Relaxed structures: Pm-3m LuMg(111) on P4/mmm CoPt(101)

1 cell of LuMg(111) on 2 of CoPt(101), with [1-10] along [1-1-1]; the film is strained by +1.9% and +0.7% in the plane and −0.2% along its normal. The learned potential PET-MAD placed the film on the substrate, for up to three pairs of terminations. DFT then relaxed up to 6 Å on each side of the interface, with the rest of the substrate held and the rest of the film rigid, and the same atoms of each slab alone.

The interface (12 Co, 6 Lu, 6 Mg and 12 Pt atoms), relaxed in r2SCAN+rVV10:
36
Lattice="2.6719 4.573 0 -2.6719 4.573 0 0 0 38.4" pbc="T T F"
Co 0 1.34 7.307
Pt -1.336 3.627 7.307
Pt 1.336 3.627 7.307
Co 0 5.913 7.307
Co 0 2.901 9.476
Pt -1.336 5.188 9.476
Pt 1.336 5.188 9.476
Co 0 7.474 9.476
Co 0 4.463 11.644
Pt -1.336 6.749 11.644
Pt 1.336 6.749 11.644
Co 0 9.036 11.644
Co 0.019 1.402 13.763
Pt -1.337 3.692 13.813
Pt 1.335 3.713 13.812
Co -0.022 5.975 13.763
Pt -1.339 5.295 15.941
Co -0.044 2.987 15.989
Pt 1.333 5.347 15.95
Co 0.039 7.56 15.989
Co -0.001 4.52 17.988
Co -0.009 9.092 17.986
Pt 1.332 2.355 18.078
Pt 1.331 6.678 19.174
Lu -1.347 5.239 20.13
Mg 1.324 3.748 20.383
Lu 1.323 6.746 21.801
Mg -1.352 5.217 23.123
Lu 1.319 3.7 23.81
Mg 1.317 6.769 25.09
Lu -1.355 5.245 26.159
Mg 1.32 3.731 27.104
Lu 1.321 6.789 28.277
Mg -1.348 5.263 29.491
Lu 1.323 3.752 30.156
Mg 1.323 6.82 31.262

The strained slab of Pm-3m LuMg(111) alone (6 Lu and 6 Mg atoms), relaxed in r2SCAN+rVV10:
12
Lattice="2.6719 4.573 0 -2.6719 4.573 0 0 0 25.6" pbc="T T F"
Lu -1.367 5.091 7.118
Mg 1.305 3.583 7.996
Lu 1.306 6.645 9.024
Mg -1.366 5.133 10.216
Lu 1.306 3.641 11.2
Mg 1.307 6.705 12.311
Lu -1.365 5.181 13.38
Mg 1.309 3.667 14.325
Lu 1.311 6.724 15.498
Mg -1.359 5.198 16.712
Lu 1.313 3.688 17.377
Mg 1.312 6.756 18.483

The interface (12 Co, 6 Lu, 6 Mg and 12 Pt atoms), relaxed in r2SCAN+rVV10:
36
Lattice="2.6719 4.573 0 -2.6719 4.573 0 0 0 38.4" pbc="T T F"
Co 0 1.34 7.208
Pt -1.336 3.627 7.208
Pt 1.336 3.627 7.208
Co 0 5.913 7.208
Co 0 2.901 9.376
Pt -1.336 5.188 9.376
Pt 1.336 5.188 9.376
Co 0 7.474 9.376
Co 0 4.463 11.545
Pt -1.336 6.749 11.545
Pt 1.336 6.749 11.545
Co 0 9.036 11.545
Co 0.002 1.437 13.688
Pt -1.329 3.736 13.701
Pt 1.339 3.733 13.704
Co 0.004 6.022 13.718
Co 0 7.589 15.848
Co -0.006 3.012 15.851
Pt -1.353 5.305 15.868
Pt 1.343 5.307 15.863
Co 0.002 4.54 17.944
Pt -1.347 2.346 18.052
Pt 1.334 2.348 18.056
Co 0 0.028 18.175
Mg -0.002 6 20.07
Lu -0.003 2.94 20.375
Mg 0.003 9.027 21.708
Lu 0.005 5.955 23.052
Mg 0.006 2.886 23.825
Lu 0.006 8.97 25.007
Mg 0.006 5.922 26.076
Lu 0.007 2.864 27.103
Mg 0.01 8.952 28.172
Lu 0.015 5.894 29.321
Mg 0.016 2.838 30.27
Lu 0.015 8.926 31.25

The strained slab of Pm-3m LuMg(111) alone (6 Lu and 6 Mg atoms), relaxed in r2SCAN+rVV10:
12
Lattice="2.6719 4.573 0 -2.6719 4.573 0 0 0 25.6" pbc="T T F"
Mg 0.01 5.985 7.066
Lu 0.01 2.929 8.186
Mg 0.01 9.012 8.829
Lu 0.009 5.955 10.072
Mg 0.008 2.893 11.244
Lu 0.008 8.978 12.237
Mg 0.008 5.93 13.306
Lu 0.008 2.872 14.332
Mg 0.012 8.96 15.402
Lu 0.017 5.902 16.551
Mg 0.018 2.845 17.5
Lu 0.017 8.934 18.479
